Relaxed structures: P63/mmc Na3Sb(0001) on P63/mmc WS2(0001)

1 cell of Na3Sb(0001) on 3 of WS2(0001), with [2-1-10] along [1-100]; the film is strained by +3.5% and +3.5% in the plane and −0.6% along its normal. The learned potential PET-MAD placed the film on the substrate, for up to three pairs of terminations. DFT then relaxed up to 6 Å on each side of the interface, with the rest of the substrate held and the rest of the film rigid, and the same atoms of each slab alone.

The interface (15 Na, 24 S, 5 Sb and 12 W atoms), relaxed in r2SCAN+rVV10:
56
Lattice="0 5.4861 0 -4.7511 -2.7431 0 0 0 60.48" pbc="T T F"
S -4.75 0.913 7.312
S -1.582 0.913 7.312
S -3.166 3.656 7.312
W -3.168 1.827 8.874
W -0.001 1.827 8.874
W -1.584 4.57 8.874
S -3.167 -1.829 10.436
S -1.584 0.914 10.436
S 0 3.657 10.436
S -1.584 -0.914 13.489
S -3.167 1.829 13.489
S 0 1.829 13.489
W -3.167 -1.829 15.05
W -1.584 0.914 15.05
W 0 3.657 15.05
S -1.584 -0.914 16.612
S -3.167 1.829 16.612
S 0 1.829 16.612
S -3.167 -1.829 19.698
S -1.584 0.914 19.698
S 0 3.657 19.698
W -1.584 -0.914 21.26
W -3.167 1.829 21.26
W 0 1.829 21.26
S -3.167 -1.829 22.822
S -1.584 0.914 22.822
S 0 3.657 22.822
S -4.747 -0.906 25.907
S -1.582 -0.906 25.907
S -3.164 1.835 25.906
W -3.164 -1.823 27.471
W -4.748 0.923 27.47
W -1.579 0.922 27.471
S -4.746 -0.903 29.041
S -1.584 -0.908 29.042
S -3.162 1.833 29.042
Na -0.001 0.025 31.427
Na -1.581 2.768 32.846
Sb -3.166 0.024 32.875
Na -4.741 -2.719 34.516
Na -3.157 0.023 36.021
Sb -4.74 -2.72 37.618
Na -1.573 2.768 37.618
Na -3.159 0.024 39.189
Na -4.744 -2.72 40.733
Sb -3.157 0.029 42.304
Na -1.576 2.769 42.3
Na -4.744 -2.717 43.874
Na -3.158 0.027 45.42
Sb -4.74 -2.72 46.99
Na -1.573 2.768 46.99
Na -3.159 0.024 48.561
Na -4.747 -2.722 50.051
Na -1.575 2.774 51.575
Sb -3.157 0.035 51.743
Na -4.739 -2.709 53.115

The strained slab of P63/mmc Na3Sb(0001) alone (15 Na and 5 Sb atoms), relaxed in r2SCAN+rVV10:
20
Lattice="0 5.4861 0 -4.7511 -2.7431 0 0 0 35.84" pbc="T T F"
Na -4.747 -2.708 7.114
Sb -3.158 0.037 8.47
Na -1.576 2.776 8.624
Na -4.729 -2.719 10.165
Na -3.148 0.026 11.63
Sb -4.736 -2.719 13.229
Na -1.569 2.769 13.229
Na -3.155 0.026 14.8
Na -4.74 -2.719 16.344
Sb -3.153 0.03 17.914
Na -1.573 2.77 17.911
Na -4.74 -2.716 19.485
Na -3.154 0.028 21.03
Sb -4.736 -2.719 22.601
Na -1.569 2.769 22.601
Na -3.155 0.026 24.172
Na -4.743 -2.721 25.662
Na -1.571 2.775 27.186
Sb -3.154 0.036 27.353
Na -4.736 -2.707 28.726
